Relaxed point defects in K2GeMgTe4 (I-42m)

Each is one defect in a periodic cell, named by the atoms that it adds and removes. Nearby atoms may have rearranged, and its site needn't be the most stable one. Unless it was free, the lattice is the bulk crystal's, which may come from another functional.

Te in place of one K atom (Ge6K11Mg6Te25, charge +1), relaxed in r2SCAN+rVV10:
48
Lattice="-8.544 8.544 0 8.544 8.544 0 4.272 4.272 -10.6993" pbc="T T T"
K 8.569 12.896 -10.678
Te 4.502 8.666 -9.607
Te 5.637 5.759 -9.199
Te 3.035 11.262 -9.19
Te 11.312 11.362 -9.074
Te 5.765 14.294 -9.099
Te 7.104 9.845 -9.009
Te 1.511 7.192 -8.849
Te -1.424 10.037 -8.841
Te 1.442 15.522 -8.823
Mg 4.161 4.33 -7.153
Ge 0.023 8.621 -7.184
K -0.059 12.804 -7.17
Ge -0.083 16.88 -7.184
K 4.27 17.071 -7.222
Mg 4.402 12.765 -7.137
K 8.52 12.879 -7.04
K 4.158 8.401 -6.497
Te 9.882 9.95 -5.722
Te -1.408 7.15 -5.558
Te 1.43 10.098 -5.556
Te -1.48 15.534 -5.44
Te -2.844 11.362 -5.335
Te 2.821 14.219 -5.334
Te 2.709 5.625 -5.111
Te 5.786 11.381 -5.124
K -4.328 8.551 -3.728
Mg 0.027 8.593 -3.618
Mg 8.514 8.601 -3.622
Ge -4.266 12.716 -3.626
K 0.02 12.769 -3.614
Ge 4.235 12.86 -3.612
K 4.268 8.606 -3.385
K 0.012 4.306 -3.067
Te -2.882 5.853 -2.078
Te -2.788 14.231 -2.081
Te -5.668 11.25 -1.995
Te 2.82 11.436 -1.929
Te 1.55 7.174 -1.721
Te 7.04 10.008 -1.68
Te 1.401 15.668 -1.681
Te -1.433 9.996 -1.64
Mg -4.117 12.648 -0.185
Mg -4.206 4.375 -0.097
K -4.28 8.508 -0.084
Ge 8.426 8.522 -0.095
Ge 0.133 8.592 -0.107
K 0.036 12.85 -0.051

Te in place of one K atom (Ge6K11Mg6Te25, charge +3), loosely relaxed in r2SCAN+rVV10:
48
Lattice="-8.544 8.544 0 8.544 8.544 0 4.272 4.272 -10.6993" pbc="T T T"
Mg 0.067 8.561 -10.691
Te 5.154 8.651 -10.676
K 0.021 12.622 -10.686
Ge 4.243 12.774 -10.651
Te 5.739 5.866 -9.17
Te 2.981 11.019 -9.202
Te 11.391 11.444 -9.105
Te 5.696 14.204 -9.078
Te 7.184 9.825 -8.887
Te 1.494 15.416 -8.772
Te 1.482 7.162 -8.698
Te -1.465 10 -8.744
K 8.459 12.927 -7.18
K 4.225 17.051 -7.187
Mg 4.152 4.344 -7.096
Ge -0.049 8.535 -7.098
Mg 4.277 12.675 -7.15
Ge -0.035 16.749 -7.131
K 4.255 8.535 -7.049
K -0.058 12.71 -7.039
Te 9.856 9.995 -5.815
Te -1.573 7.081 -5.532
Te 1.367 9.95 -5.425
Te -1.504 15.555 -5.365
Te 2.783 14.134 -5.269
Te 2.711 5.852 -5.228
Te 5.738 11.305 -5.186
Te -3.056 11.384 -5.065
K -0.084 4.342 -3.633
Ge 4.201 4.537 -3.584
K -4.374 8.414 -3.632
Mg -0.169 8.479 -3.603
K 4.209 8.645 -3.577
Mg 8.464 8.752 -3.619
Ge 4.23 12.747 -3.595
K 0.007 12.73 -3.536
Te -2.857 5.688 -2.026
Te 5.803 5.894 -2.03
Te 2.811 11.346 -1.868
Te 2.83 2.994 -1.804
Te 1.389 15.772 -1.728
Te -1.483 9.922 -1.58
Te 1.462 6.998 -1.545
Te 7.208 10.319 -1.546
Ge -0.021 0.088 -0.075
K 4.378 8.727 -0.03
Mg -3.813 12.803 -0.034
K 0.162 12.864 -0.021

Te in place of one K atom (Ge6K11Mg6Te25, charge -1), loosely relaxed in r2SCAN+rVV10:
48
Lattice="-8.544 8.544 0 8.544 8.544 0 4.272 4.272 -10.6993" pbc="T T T"
K 8.507 12.637 -10.655
Ge 12.753 12.779 -10.678
Mg 0.006 17.006 -10.63
Te 4.112 9.215 -10.236
Te 2.938 11.464 -9.286
Te 5.824 14.334 -9.181
Te 5.694 5.698 -9.13
Te 2.812 19.86 -8.987
Te -1.405 9.951 -8.879
Te 1.551 15.521 -8.782
Te 1.312 6.893 -8.73
Te 7.011 9.767 -8.678
Ge -0.063 8.464 -7.201
K -0.137 12.825 -7.181
Mg 4.465 12.83 -7.208
K 4.326 17.098 -7.171
Mg 4.27 4.277 -7.12
K 4.262 8.273 -7.082
Ge 0.148 17.066 -7.075
K 8.53 12.683 -6.983
Te 1.481 10.011 -5.749
Te -1.478 7.106 -5.457
Te 2.824 14.234 -5.402
Te -1.356 15.625 -5.435
Te 1.592 18.526 -5.391
Te -2.813 11.365 -5.203
Te 5.72 11.363 -5.192
Te 2.802 5.651 -5.131
Mg 0.003 8.746 -3.719
K -4.293 8.514 -3.608
K 4.339 8.556 -3.596
K 0.043 12.898 -3.615
Ge 4.202 12.852 -3.645
Mg 8.563 8.588 -3.521
Ge -4.292 12.739 -3.516
K -0.007 4.313 -3.162
Te -2.899 5.724 -2.013
Te 2.802 11.364 -2.004
Te 1.507 7.311 -1.883
Te -2.848 14.22 -1.922
Te -1.472 10.146 -1.775
Te -5.729 11.326 -1.842
Te 7.029 9.943 -1.584
Te 1.429 15.624 -1.588
Ge 0.111 8.755 -0.243
K -4.28 8.539 -0.077
Mg 4.366 12.685 -0.062
K -0.005 12.83 -0.026

Te in place of one K atom (Ge6K11Mg6Te25, charge -3), relaxed in r2SCAN+rVV10:
48
Lattice="-8.544 8.544 0 8.544 8.544 0 4.272 4.272 -10.6993" pbc="T T T"
K 0.078 12.744 -10.697
Ge 4.249 12.823 -10.698
Mg 8.602 16.954 -10.682
K 4.266 17.065 -10.693
Te 6.642 9.781 -9.14
Te -2.777 14.148 -9.148
Te 5.753 14.292 -9.089
Te 2.797 19.87 -9.007
Te 2.766 11.554 -8.863
Te -1.448 9.95 -8.798
Te 1.455 15.679 -8.786
Te 1.303 6.905 -8.665
K 4.138 8.439 -7.343
Ge 8.485 8.745 -7.221
Mg -4.219 12.8 -7.159
K -0.015 12.949 -7.155
Ge -0.068 8.481 -7.125
K 8.413 12.648 -7.061
Mg 4.282 12.97 -7.051
K 4.255 17.065 -7.115
Te 1.465 10.039 -5.653
Te 7.069 7.159 -5.534
Te -1.439 7.086 -5.38
Te 1.604 18.609 -5.412
Te -2.704 11.363 -5.28
Te 2.885 5.659 -5.196
Te 2.733 14.419 -5.235
Te 5.694 11.452 -5.147
K 4.307 8.593 -3.663
Mg 0.047 17.091 -3.651
Mg -0.014 8.765 -3.601
Ge -4.203 12.709 -3.586
K 0.028 12.881 -3.596
K -4.152 8.451 -3.54
Ge 4.305 13.021 -3.471
K 0.183 4.188 -3.399
Te -5.584 11.211 -1.965
Te -2.821 14.246 -1.981
Te 2.807 11.385 -1.935
Te 1.477 7.316 -1.824
Te 1.464 15.602 -1.663
Te -2.431 5.531 -1.648
Te 7.048 9.849 -1.647
Te -1.483 10.071 -1.619
Te 0.04 4.527 -0.036
K 4.202 8.452 -0.018
Mg -4.29 12.74 -0.04
Ge -0.027 17.011 -0.021

Te in place of one K atom (Ge6K11Mg6Te25, charge +2, atomic moments summing to 0.6 μB), relaxed in r2SCAN+rVV10:
48
Lattice="-8.544 8.544 0 8.544 8.544 0 4.272 4.272 -10.6993" pbc="T T T"
Te 4.999 8.255 -10.557
Mg 0.082 8.581 -10.643
Ge 4.167 12.757 -10.56
Te -2.778 14.296 -9.203
Te 11.351 11.394 -9.141
Te 5.699 14.228 -9.069
Te 7.058 9.746 -9.03
Te 2.771 11.321 -8.926
Te 1.477 15.505 -8.804
Te 1.42 7.107 -8.676
Te -1.464 10.011 -8.707
Mg 4.069 4.369 -7.168
Ge -0.079 16.856 -7.209
K 4.235 17.034 -7.161
Ge -0.048 8.533 -7.061
K 4.188 8.628 -7.116
K 0.061 12.8 -7.055
Mg 4.236 12.844 -7.057
K 8.38 12.9 -7.141
Te 9.861 10.032 -5.831
Te -1.517 7.092 -5.44
Te 7.036 7.078 -5.426
Te 1.391 9.966 -5.422
Te -2.886 11.451 -5.35
Te 2.742 5.82 -5.219
Te 5.704 11.374 -5.145
Te 2.787 14.276 -5.109
Ge 4.322 4.423 -3.705
Mg 8.52 8.741 -3.667
K -4.193 8.533 -3.617
K 4.183 8.621 -3.587
K 0.001 12.71 -3.553
K -0.003 4.333 -3.542
Mg -0.047 8.462 -3.503
Ge 4.253 12.816 -3.511
Te 5.806 5.849 -2.078
Te -5.569 11.388 -2.079
Te -2.784 5.7 -1.942
Te 2.836 11.377 -1.832
Te 1.436 15.727 -1.795
Te -1.442 9.961 -1.563
Te 7.235 10.276 -1.521
Te 1.333 6.934 -1.425
Mg -3.927 12.705 -0.179
Ge -0.015 17.053 -0.121
K -4.241 8.386 -0.024
K 4.292 8.644 -0.046
K 0.139 12.856 -0.017

Te in place of one Mg atom (Ge6K12Mg5Te25, charge +4), relaxed in r2SCAN+rVV10:
48
Lattice="-8.544 8.544 0 8.544 8.544 0 4.272 4.272 -10.6993" pbc="T T T"
Ge 4.242 12.497 -10.686
K 4.261 17.227 -10.683
Mg 8.539 8.612 -10.623
Te 5.506 14.291 -9.358
Te 5.805 5.858 -9.291
Te 2.746 11.25 -9.012
Te 11.469 11.553 -8.871
Te 7.075 10.026 -8.755
Te 1.465 15.663 -8.785
Te 1.337 7.07 -8.746
Te -1.48 10.042 -8.697
Ge 8.517 8.526 -7.177
K 4.302 8.559 -7.192
Mg 4.238 12.844 -7.196
Ge -0.03 8.555 -7.096
Te -3.821 12.752 -7.112
K 0.102 12.828 -7.134
K 8.383 12.861 -7.111
K 4.302 16.983 -7.072
Te 1.563 10.021 -5.646
Te 9.959 10.003 -5.574
Te -1.494 15.575 -5.581
Te -1.411 7.182 -5.344
Te 5.665 11.363 -5.273
Te 2.811 14.253 -5.272
Te 3.036 5.427 -5.216
Te -2.536 10.949 -4.406
K -0.108 4.21 -3.596
Mg 8.501 8.522 -3.644
Mg 0.234 8.644 -3.593
K 4.282 8.585 -3.637
Ge 4.228 12.799 -3.618
K 0.138 12.997 -3.569
K -4.549 8.381 -3.52
Ge -4.165 12.682 -3.239
Te -2.855 5.739 -2.022
Te 5.733 5.831 -1.863
Te -1.385 10.243 -1.876
Te 2.78 11.394 -1.944
Te 2.664 2.775 -1.744
Te 1.449 6.967 -1.679
Te 6.997 9.988 -1.716
Te 1.407 15.658 -1.621
Ge 8.494 8.619 -0.155
K -0.217 4.306 -0.053
K -4.144 8.513 -0.041
K 4.148 8.641 -0.045
Mg 4.233 12.877 -0.036

Te in place of one Mg atom (Ge6K12Mg5Te25, charge +2), loosely relaxed in r2SCAN+rVV10:
48
Lattice="-8.544 8.544 0 8.544 8.544 0 4.272 4.272 -10.6993" pbc="T T T"
Mg 8.545 8.545 -10.659
Mg 0.014 8.562 -10.679
Te -2.782 14.299 -9.271
Te 2.817 11.367 -9.07
Te 5.707 14.259 -9.138
Te 2.794 19.88 -9.147
Te 7.089 9.993 -8.776
Te 1.453 15.633 -8.774
Te 1.451 7.077 -8.726
Te -1.463 9.992 -8.714
Ge 8.536 8.535 -7.167
Mg 4.278 12.826 -7.151
Ge -0.009 8.525 -7.108
K 4.276 8.624 -7.149
Te -4.25 12.827 -7.094
K 0.092 12.821 -7.139
K 8.421 12.834 -7.134
K 4.292 16.959 -7.131
Te 1.471 18.557 -5.586
Te 7.079 7.083 -5.532
Te 1.467 9.996 -5.541
Te -1.437 7.099 -5.444
Te 5.708 11.366 -5.199
Te 2.823 14.254 -5.195
Te 2.818 5.748 -5.003
Te -2.756 11.336 -5.01
K -0.067 4.221 -3.56
K -4.315 8.477 -3.558
Mg 0.032 8.574 -3.563
Ge 4.254 12.8 -3.566
Mg 0.011 17.096 -3.643
K 4.306 8.623 -3.549
K 0.079 12.86 -3.542
Ge -4.262 12.79 -3.349
Te -2.826 5.714 -1.971
Te 2.824 11.378 -1.894
Te -2.783 14.302 -1.865
Te 2.764 2.764 -1.842
Te 1.457 7.069 -1.663
Te -1.475 10.016 -1.671
Te 7.074 9.993 -1.688
Te 1.453 15.621 -1.685
Ge 8.523 8.524 -0.157
K -0.104 4.345 -0.025
K -4.198 8.443 -0.028
Ge -0.025 8.526 -0.037
K 4.208 8.605 -0.017
K 0.058 12.766 -0.014

Te in place of one Mg atom (Ge6K12Mg5Te25, charge +1, atomic moments summing to 0.6 μB), loosely relaxed in r2SCAN+rVV10:
48
Lattice="-8.544 8.544 0 8.544 8.544 0 4.272 4.272 -10.6993" pbc="T T T"
Mg 8.503 8.504 -10.592
Te 11.219 11.24 -9.394
Te -2.857 14.226 -9.22
Te 2.812 11.361 -9.098
Te 5.706 14.26 -9.139
Te 1.453 7.084 -8.782
Te -1.456 9.993 -8.77
Te 7.057 9.972 -8.701
Te 1.437 15.603 -8.704
Ge -0.001 8.532 -7.156
Mg 4.272 12.816 -7.18
K 8.542 12.82 -7.169
K 4.28 17.085 -7.163
K 4.255 8.54 -7.126
K 0.024 12.792 -7.121
Ge -0.014 17.071 -7.106
Te -4.173 12.886 -6.947
Te 1.467 9.992 -5.564
Te 1.475 18.56 -5.558
Te -1.437 7.096 -5.504
Te -1.463 15.62 -5.469
Te 5.705 11.366 -5.237
Te 2.826 14.25 -5.237
Te 2.783 5.769 -4.987
Te -2.734 11.305 -4.983
K -0.054 4.208 -3.575
K -4.333 8.487 -3.573
Mg 0.026 8.563 -3.599
Mg 8.571 8.573 -3.619
Ge 4.259 12.804 -3.603
K 4.36 8.578 -3.527
K 0.041 12.917 -3.521
Ge -4.179 12.882 -3.284
Te -2.824 5.719 -2
Te 2.823 11.372 -1.942
Te 2.784 2.789 -1.838
Te 1.461 7.073 -1.691
Te -1.473 10.01 -1.704
Te 7.091 10.024 -1.7
Te 1.479 15.641 -1.699
Te 5.806 5.816 -1.575
Ge 8.47 8.475 -0.157
Ge -0.02 8.529 -0.059
Mg -4.26 4.285 -0.025
K -0.055 4.324 -0.027
K -4.218 8.49 -0.03
K 4.184 8.637 -0.037
K 0.079 12.745 -0.029

Te in place of one Ge atom (Ge5K12Mg6Te25, charge +2), loosely relaxed in r2SCAN+rVV10:
48
Lattice="-8.544 8.544 0 8.544 8.544 0 4.272 4.272 -10.6993" pbc="T T T"
K 8.636 12.813 -10.664
K 4.279 17.184 -10.67
Mg 0.033 8.574 -10.587
Ge 4.265 12.812 -10.617
Te 5.672 5.676 -9.17
Te 5.722 14.276 -9.019
Te 7.025 9.973 -8.896
Te 2.834 11.389 -8.939
Te 1.428 15.572 -8.884
Te 1.463 7.085 -8.689
Te -1.463 10.005 -8.697
Te 11.148 11.161 -8.484
Ge 8.484 8.495 -7.38
Mg 4.317 4.323 -7.053
Ge -0.007 8.54 -7.079
K 4.251 8.613 -7.121
K 0.069 12.803 -7.111
Mg 4.321 12.831 -7.061
K 8.35 12.913 -7.107
K 4.353 16.903 -7.102
Te 10.073 10.101 -5.956
Te 7.067 7.086 -5.702
Te 1.461 10.004 -5.495
Te -1.426 7.121 -5.394
Te 2.843 5.754 -5.174
Te -2.791 11.388 -5.182
Te 5.738 11.365 -4.977
Te 2.807 14.285 -4.916
Mg 8.513 8.518 -3.884
K 0.097 4.426 -3.563
K -4.088 8.651 -3.558
Ge -4.259 12.826 -3.575
K 4.13 8.526 -3.532
Mg 0.042 8.586 -3.483
K -0.031 12.641 -3.526
Ge 4.277 12.794 -3.345
Te 1.583 15.569 -2.204
Te 7.076 10.061 -2.086
Te -5.722 11.363 -1.976
Te -2.765 14.315 -1.997
Te -2.782 5.748 -1.856
Te 2.819 11.356 -1.771
Te 1.457 7.118 -1.538
Te -1.428 10.003 -1.536
Te -0.114 16.923 -0.18
Mg -4.245 12.836 -0.104
K -0.07 4.271 -0.016
K -4.282 8.468 -0.026

Te in place of one Ge atom (Ge5K12Mg6Te25, charge +1, atomic moments summing to 0.6 μB), relaxed in r2SCAN+rVV10:
48
Lattice="-8.544 8.544 0 8.544 8.544 0 4.272 4.272 -10.6993" pbc="T T T"
Ge 4.26 12.804 -10.665
K 8.61 12.807 -10.689
K 4.272 17.158 -10.692
Mg 0.028 8.562 -10.646
Te 5.723 14.266 -9.072
Te 5.772 5.772 -8.988
Te 2.827 11.373 -9.003
Te 7.06 9.984 -8.817
Te 1.442 15.617 -8.806
Te 1.457 7.093 -8.717
Te -1.454 9.998 -8.733
Te 11.239 11.25 -8.686
Ge 8.515 8.528 -7.247
Ge -0.008 8.542 -7.103
K 4.262 8.599 -7.118
Mg -4.239 12.847 -7.054
K 0.06 12.811 -7.119
Mg 4.299 12.831 -7.114
K 8.412 12.861 -7.116
K 4.314 16.952 -7.114
Te 10.03 10.038 -5.723
Te 7.083 7.09 -5.595
Te 1.455 10 -5.508
Te -1.435 7.111 -5.442
Te 2.828 5.73 -5.17
Te -2.81 11.371 -5.17
Te 5.717 11.374 -5.11
Te 2.833 14.262 -5.102
Mg 8.559 8.563 -3.759
K 0.058 4.341 -3.582
Ge 4.267 4.267 -3.56
K 4.177 8.54 -3.567
K -4.192 8.605 -3.578
K -0.007 12.707 -3.569
Mg 0.023 8.566 -3.52
Ge 4.255 12.791 -3.475
Te 7.024 10.078 -1.953
Te -2.793 14.29 -1.986
Te 1.572 15.544 -2.027
Te 2.818 2.823 -1.925
Te -2.81 5.721 -1.924
Te 2.823 11.355 -1.842
Te 1.446 7.097 -1.582
Te -1.445 9.99 -1.58
Te -0.04 17.005 -0.072
K -0.053 4.264 -0.007
K -4.283 8.484 -0.014
Mg -4.247 12.838 -0.043

K in place of one Te atom (Ge6K13Mg6Te23, charge +1), relaxed in r2SCAN+rVV10:
48
Lattice="-8.544 8.544 0 8.544 8.544 0 4.272 4.272 -10.6993" pbc="T T T"
Ge -4.055 12.994 -10.643
Te 5.772 14.307 -9.172
Te 2.814 19.893 -9.212
Te 2.859 11.407 -9.081
Te 1.509 7.147 -8.762
Te 7.005 9.851 -8.819
Te -1.406 10.049 -8.754
Te 1.312 15.542 -8.826
K 6.059 6.084 -8.373
K 8.422 12.822 -7.248
Mg 4.351 12.882 -7.178
K 4.276 16.947 -7.249
Ge -0.011 17.067 -7.172
Ge 0.022 8.565 -7.117
K 4.123 8.837 -7.024
K 0.291 12.668 -7.016
Mg -5.143 11.927 -6.638
Te 1.461 18.534 -5.566
Te -1.463 7.08 -5.548
Te 1.412 9.947 -5.383
Te -1.396 15.687 -5.425
Te 2.852 14.269 -5.251
Te 2.847 5.729 -5.25
Te -2.807 11.377 -5.235
Te 5.735 11.392 -5.236
K 0.002 4.258 -3.621
K -4.284 8.543 -3.618
Ge -4.244 12.842 -3.583
Ge 4.272 12.817 -3.606
Mg -0.084 8.459 -3.531
K 4.302 8.582 -3.546
K 0.042 12.831 -3.547
Mg 0.046 17.119 -3.457
Te 2.823 2.831 -1.969
Te -2.8 5.744 -2.035
Te -2.773 14.304 -2.016
Te 2.85 11.393 -1.93
Te 1.467 15.609 -1.661
Te 1.463 7.082 -1.628
Te -1.46 10.003 -1.625
Te 7.095 9.989 -1.643
K -0.143 4.333 -0.141
K -4.223 8.403 -0.134
K 4.32 8.575 -0.058
Mg -4.214 12.871 -0.098
K 0.038 12.858 -0.057
Mg -4.232 4.321 -0.027
Ge 0.024 8.565 -0.038

K in place of one Te atom (Ge6K13Mg6Te23, charge +3), loosely relaxed in r2SCAN+rVV10:
48
Lattice="-8.544 8.544 0 8.544 8.544 0 4.272 4.272 -10.6993" pbc="T T T"
Ge 4.313 12.853 -10.676
Mg 0.068 8.618 -10.645
Te 11.311 11.314 -9.157
Te 5.774 14.309 -9.085
Te 2.894 11.432 -9.003
Te 7.054 9.927 -8.932
Te 1.389 15.596 -8.934
Te 1.548 7.158 -8.717
Te -1.389 10.099 -8.711
K -3.132 13.918 -8.035
Ge -0.045 17.038 -7.345
K 8.344 12.872 -7.201
K 4.325 16.879 -7.199
Ge 0.067 8.614 -7.087
Mg 4.364 12.897 -7.074
K 4.273 8.904 -7.034
K 0.376 12.812 -7.028
Mg -5.246 11.827 -6.432
Te 9.958 9.962 -5.678
Te -1.404 15.671 -5.565
Te -1.4 7.149 -5.5
Te 1.485 10.022 -5.42
Te 2.88 5.769 -5.341
Te -2.767 11.413 -5.323
Te 5.786 11.42 -5.092
Te 2.886 14.326 -5.105
Ge 4.349 4.35 -3.656
Mg 0.072 17.114 -3.665
K 0.087 4.466 -3.635
K -4.077 8.63 -3.626
K 4.186 8.566 -3.562
K 0.026 12.729 -3.558
Mg 0.014 8.554 -3.515
Ge 4.3 12.846 -3.496
Te 2.851 2.858 -2.105
Te 5.8 5.8 -2.052
Te -2.771 5.77 -1.94
Te 7.095 10.026 -1.754
Te 2.87 11.42 -1.847
Te 1.507 15.626 -1.717
Te 1.482 7.119 -1.588
Te -1.416 10.024 -1.587
Ge -0.391 16.694 -0.462
Mg 4.309 4.308 -0.179
K -0.08 4.387 -0.075
K -4.138 8.472 -0.063
K 4.234 8.646 -0.029
K 0.1 12.774 -0.02

K in place of one Te atom (Ge6K13Mg6Te23, charge +2, atomic moments summing to 0.6 μB), relaxed in r2SCAN+rVV10:
48
Lattice="-8.544 8.544 0 8.544 8.544 0 4.272 4.272 -10.6993" pbc="T T T"
Mg 0.075 8.628 -10.676
Te 2.842 19.928 -9.172
Te 2.889 11.427 -9.058
Te 5.782 14.319 -9.131
Te 7.073 9.945 -8.915
Te 1.403 15.613 -8.917
Te 1.539 7.16 -8.734
Te -1.388 10.087 -8.726
K -3.168 13.889 -7.879
Ge -0.027 17.058 -7.311
K 8.37 12.858 -7.22
K 4.313 16.905 -7.221
Ge 0.056 8.599 -7.101
K 4.246 8.89 -7.069
K 0.361 12.787 -7.065
Mg 4.36 12.893 -7.131
Mg -5.298 11.776 -6.464
Te -1.419 15.666 -5.578
Te 1.389 18.473 -5.587
Te -1.417 7.132 -5.513
Te 1.47 10.008 -5.427
Te 2.845 5.728 -5.302
Te -2.807 11.377 -5.287
Te 5.761 11.411 -5.164
Te 2.875 14.297 -5.169
K 0.032 4.363 -3.622
K -4.18 8.574 -3.613
K 4.215 8.576 -3.576
K 0.032 12.746 -3.573
Ge -4.223 12.863 -3.627
Mg -0.018 17.045 -3.57
Mg -0.008 8.533 -3.531
Ge 4.304 12.843 -3.54
Te 2.835 2.841 -2.054
Te -2.75 14.335 -2.08
Te -2.768 5.771 -1.975
Te 2.877 11.423 -1.874
Te 7.101 10.027 -1.725
Te 1.5 15.629 -1.713
Te 1.485 7.114 -1.615
Te -1.425 10.027 -1.614
Mg 4.326 4.326 -0.173
Ge 0.024 17.104 -0.166
K -0.054 4.349 -0.096
K -4.189 8.487 -0.09
Ge 0.045 8.587 -0.015
K 4.316 8.614 -0.045
K 0.071 12.854 -0.043

K in place of one Mg atom (Ge6K13Mg5Te24, charge -1), relaxed in r2SCAN+rVV10:
48
Lattice="-8.544 8.544 0 8.544 8.544 0 4.272 4.272 -10.6993" pbc="T T T"
Mg 8.569 8.575 -10.674
Ge 4.266 12.798 -10.659
Te 5.83 5.833 -9.43
Te 11.234 11.244 -9.393
Te 5.749 14.278 -9.061
Te 2.808 11.345 -9
Te 1.45 7.096 -8.807
Te -1.455 9.996 -8.803
Te 7.082 9.989 -8.712
Te 1.441 15.627 -8.718
Ge -0.013 8.534 -7.168
Mg 4.292 12.823 -7.154
K 4.253 8.443 -7.129
Ge 8.519 8.518 -7.106
K -4.267 12.792 -7.108
K -0.083 12.8 -7.128
K 8.628 12.839 -7.134
K 4.292 17.146 -7.137
Te 1.445 9.99 -5.56
Te -1.446 7.103 -5.502
Te 7.07 7.073 -5.458
Te 1.457 18.532 -5.527
Te 5.719 11.368 -5.221
Te 2.825 14.251 -5.228
Te 2.682 5.863 -4.862
Te -2.678 11.214 -4.847
Mg 0.009 8.559 -3.571
Ge 4.262 12.804 -3.596
Mg 0.007 17.09 -3.571
K -0.004 4.191 -3.535
Ge 4.276 4.277 -3.514
K -4.355 8.533 -3.531
K 4.316 8.575 -3.534
K 0.027 12.855 -3.532
Te -2.815 5.727 -2.006
Te 2.842 2.847 -1.852
Te 5.731 5.733 -1.895
Te 2.825 11.374 -1.934
Te 7.082 9.999 -1.683
Te 1.457 15.625 -1.678
Te 1.433 7.109 -1.63
Te -1.431 9.965 -1.615
Ge 8.529 8.532 -0.061
Mg -4.256 4.293 -0.032
K -0.024 4.331 -0.033
K -4.219 8.515 -0.03
K 4.221 8.56 -0.037
K 0.015 12.764 -0.031

Mg in place of one Te atom (Ge6K12Mg7Te23, charge +2), relaxed in r2SCAN+rVV10:
48
Lattice="-8.544 8.544 0 8.544 8.544 0 4.272 4.272 -10.6993" pbc="T T T"
Mg -0.004 8.546 -10.67
Ge 4.247 12.783 -10.621
Ge -3.804 13.274 -10.636
Mg -1.787 15.29 -9.815
Te 11.648 11.648 -9.235
Te 5.732 14.264 -9.087
Te 1.111 15.435 -8.957
Te 6.886 9.648 -8.943
Te 2.836 11.366 -8.917
Te 1.434 7.077 -8.706
Te -1.467 9.981 -8.697
K 8.363 12.829 -7.18
K 4.286 16.891 -7.18
Ge -0.113 16.966 -7.189
Ge -0.016 8.526 -7.073
Mg 4.313 12.841 -7.071
K 4.142 8.541 -6.997
K 0.02 12.685 -6.996
Mg -5.014 12.054 -6.613
Te 1.432 18.51 -5.737
Te -1.482 15.597 -5.484
Te -1.465 7.082 -5.437
Te 1.417 9.958 -5.428
Te 5.702 11.312 -5.169
Te 2.782 14.242 -5.181
Te 2.783 5.705 -5.097
Te -2.822 11.32 -5.086
K -0.027 4.264 -3.567
K -4.274 8.523 -3.562
Ge 4.22 12.76 -3.579
Mg 0.036 17.109 -3.567
Mg -0.037 8.509 -3.481
K 4.207 8.593 -3.52
K 0.059 12.746 -3.517
Ge -4.179 12.903 -3.521
Te -2.855 5.689 -2.031
Te -2.649 14.435 -2.042
Te 2.83 2.844 -1.939
Te 2.811 11.355 -1.874
Te 7.268 10.077 -1.636
Te 1.55 15.801 -1.632
Te 1.435 7.069 -1.541
Te -1.468 9.977 -1.531
Mg 4.478 4.493 -0.207
K -0.372 4.436 -0.072
K -4.1 8.16 -0.06
K 4.383 8.667 -0.038
K 0.127 12.927 -0.033

Mg in place of one Te atom (Ge6K12Mg7Te23, charge +4), relaxed in r2SCAN+rVV10:
48
Lattice="-8.544 8.544 0 8.544 8.544 0 4.272 4.272 -10.6993" pbc="T T T"
K 3.852 8.663 -10.687
Ge 4.175 12.757 -10.587
Mg 8.42 17.02 -10.629
Mg -1.631 15.427 -9.851
Te 3.518 20.297 -9.355
Te 5.698 14.226 -9.064
Te 6.914 9.694 -8.983
Te 1.182 15.49 -9.01
Te 2.798 11.348 -8.847
Te 1.344 7.025 -8.668
Te -1.508 9.99 -8.648
Ge -0.068 17.008 -7.249
K 8.236 12.802 -7.104
K 4.257 16.807 -7.131
Ge -0.1 8.443 -6.999
K 4.146 8.52 -7.004
K 0.047 12.75 -7.002
Mg 4.295 12.837 -7.022
Mg -4.957 12.127 -6.651
Te 10.025 10.035 -5.835
Te -1.44 15.643 -5.543
Te -1.533 7.032 -5.357
Te 1.352 9.935 -5.443
Te 2.765 5.728 -5.145
Te 5.647 11.247 -5.066
Te -2.796 11.356 -5.118
Te 2.776 14.218 -5.094
Mg 0.103 17.159 -3.719
K -0.024 4.297 -3.555
Ge 4.389 4.408 -3.572
K -4.214 8.582 -3.567
K 4.074 8.531 -3.526
K 0.028 12.694 -3.535
Ge 4.153 12.685 -3.496
Mg -0.064 8.516 -3.444
Te 5.931 5.956 -2.115
Te 2.864 2.899 -1.987
Te -2.944 5.636 -1.944
Te 2.738 11.265 -1.827
Te 7.314 9.979 -1.654
Te 1.575 15.827 -1.735
Te 1.361 7.035 -1.499
Te -1.518 9.959 -1.512
Mg 4.531 4.563 -0.273
K 0.077 12.823 -0.053
K -4.107 8.161 -0.006
K 4.34 8.603 -0.006
Ge -7.789 9.167 -0.034
